Relaxed structures: BaHfAs2O8

In BaHfAs2O8, one O atom in 24 (site 2 of 3) was replaced by N or Cl. All runs used one cell of 36 atoms, in which the atoms and the lattice relaxed.

BaHfAs2O8 (C2/m), relaxed in r2SCAN (VASP):
{"group": "C2/m", "cell": {"a": 8.595, "b": 5.57, "c": 7.956, "beta": 93.68}, "sites": [["As", "4i", 0.1307, 0.5, 0.2841], ["Ba", "2a", 0, 0, 0], ["Hf", "2c", 0, 0, 0.5], ["O", "4i", 0.192, 0.5, 0.0895], ["O", "4i", 0.2324, 0, 0.5546], ["O", "8j", 0.0183, 0.2509, 0.3089]]}

N substituting for O (site 2 of 3) in BaHfAs2O8 (C2/m), 1 in 24, spin-polarized, relaxed in r2SCAN (VASP):
36
Lattice="-0.404 0.0169 7.946 8.6808 0.0016 -0.0309 -4.339 8.3557 0.0333" pbc="T T T"
Ba 4.552 2.812 0.116
O 5.828 0.25 0.679
O 1.829 2.92 0.722
O -2.704 5.229 0.748
As 1.104 2.816 2.217
As 5.339 0.055 2.264
O 0.14 1.404 2.322
As 5.384 5.509 2.254
O 4.491 6.965 2.315
O 0.072 4.166 2.427
O 0.117 6.958 2.422
O 4.327 1.374 2.632
O 4.329 4.216 2.619
O 2.242 8.361 3.431
O -2.15 5.575 3.515
O 2.104 2.797 3.576
Hf -0.178 5.571 3.941
Hf -4.454 8.36 3.879
Hf 4.043 2.8 4.101
O 1.785 5.577 4.405
O -2.502 8.359 4.352
O 6.028 2.79 4.505
O -0.418 1.412 5.336
O 3.962 6.946 5.34
O -0.431 6.997 5.411
O -0.475 4.186 5.463
O 3.749 1.414 5.649
O 3.776 4.195 5.634
As -1.4 2.767 5.658
As 2.89 5.658 5.673
As -1.494 8.312 5.716
O 6.8 2.665 7.224
O 2.255 5.927 7.194
N -2.187 8.075 7.325
Ba 8.019 0.048 7.814
Ba -0.415 5.59 7.928

N substituting for O (site 2 of 3) in BaHfAs2O8 (C2/m), 1 in 24, spin-polarized, relaxed in PBEsol (VASP):
36
Lattice="-0.37 0.016 7.8882 8.699 0.0011 0.0074 -4.3485 8.3634 0.0131" pbc="T T T"
Ba 4.595 2.806 0.155
O 5.847 0.299 0.668
O 1.921 2.889 0.699
O -2.69 5.192 0.699
As 1.15 2.813 2.184
As 5.366 0.065 2.264
O 0.16 1.399 2.281
As 5.415 5.505 2.25
O 4.524 6.978 2.287
O 0.111 4.184 2.364
O 0.135 6.956 2.372
O 4.343 4.211 2.631
O 4.337 1.382 2.654
O 2.275 8.366 3.411
O -2.122 5.576 3.476
O 2.116 2.8 3.586
Hf -4.439 8.367 3.817
Hf -0.151 5.572 3.894
Hf 4.05 2.806 4.119
O -2.491 8.367 4.294
O 1.808 5.582 4.365
O 6.034 2.794 4.528
O -0.395 1.402 5.297
O 3.998 6.959 5.322
O -0.453 4.2 5.425
O -0.4 6.999 5.36
As -1.382 2.769 5.628
O 3.755 1.423 5.668
O 3.78 4.194 5.657
As 2.898 5.677 5.662
As -1.495 8.307 5.683
O 2.239 5.995 7.177
O 6.862 2.656 7.252
N -2.201 8.015 7.286
Ba 8.052 0.053 7.781
Ba -0.417 5.623 7.85

Cl substituting for O (site 2 of 3) in BaHfAs2O8 (C2/m), 1 in 24, spin-polarized, relaxed in r2SCAN (VASP):
36
Lattice="-0.3564 0 8.0033 8.7444 0 0.0245 -4.3722 8.3497 -0.0122" pbc="T T T"
Ba 4.522 2.811 0.085
Ba 0.15 5.539 0.073
Cl 2.72 0 0.248
O 5.888 0 0.73
O 1.763 3.198 0.749
O -2.61 5.152 0.737
As 5.411 0 2.33
O 0.193 1.417 2.266
As 1.112 2.865 2.25
As 5.484 5.485 2.263
O 4.565 6.932 2.278
O 4.49 1.402 2.597
O 0.027 4.14 2.599
O 4.4 4.21 2.611
O 0.118 6.947 2.585
O 6.694 0 3.418
O 2.193 2.78 3.542
O -2.179 5.57 3.53
Hf -0.068 0 3.776
O 1.925 0 4.146
Hf 4.133 2.788 4.086
Hf -0.239 5.561 4.073
O 6.116 2.771 4.531
O 1.744 5.579 4.519
O -0.35 1.409 5.287
O 4.022 6.941 5.299
As 2.769 0 5.648
O 3.819 1.379 5.588
O -0.532 4.165 5.6
O 3.84 4.185 5.612
O -0.553 6.97 5.575
As -1.407 2.701 5.661
As 2.965 5.649 5.673
O 6.787 2.444 7.245
O 2.415 5.906 7.232
Ba 7.982 0 7.88

Cl substituting for O (site 2 of 3) in BaHfAs2O8 (C2/m), 1 in 24, spin-polarized, relaxed in PBEsol (VASP):
36
Lattice="-0.3478 0 7.9348 8.7456 0 0.0338 -4.3728 8.3552 -0.0169" pbc="T T T"
Ba 4.535 2.795 0.097
Ba 0.163 5.561 0.08
Cl 2.7 0 0.257
O 5.868 0 0.682
O 1.791 3.22 0.71
O -2.582 5.135 0.693
O 0.199 1.41 2.218
As 1.124 2.872 2.213
As 5.497 5.483 2.23
O 4.572 6.945 2.235
As 5.408 0 2.301
O 4.479 1.414 2.568
O 0.021 4.152 2.561
O 4.394 4.204 2.578
O 0.106 6.941 2.551
O 6.711 0 3.385
O 2.195 2.782 3.531
O -2.177 5.574 3.514
Hf -0.052 0 3.735
Hf -0.239 5.561 4.049
O 1.933 0 4.11
Hf 4.134 2.794 4.066
O 6.12 2.777 4.485
O 1.747 5.578 4.468
O -0.333 1.398 5.253
O 4.04 6.957 5.27
As 2.774 0 5.634
O 3.839 1.393 5.57
As -1.406 2.696 5.626
O -0.525 4.175 5.584
O 3.848 4.181 5.601
As 2.966 5.66 5.643
O -0.534 6.962 5.553
O 6.775 2.41 7.221
O 2.402 5.945 7.204
Ba 7.971 0 7.816
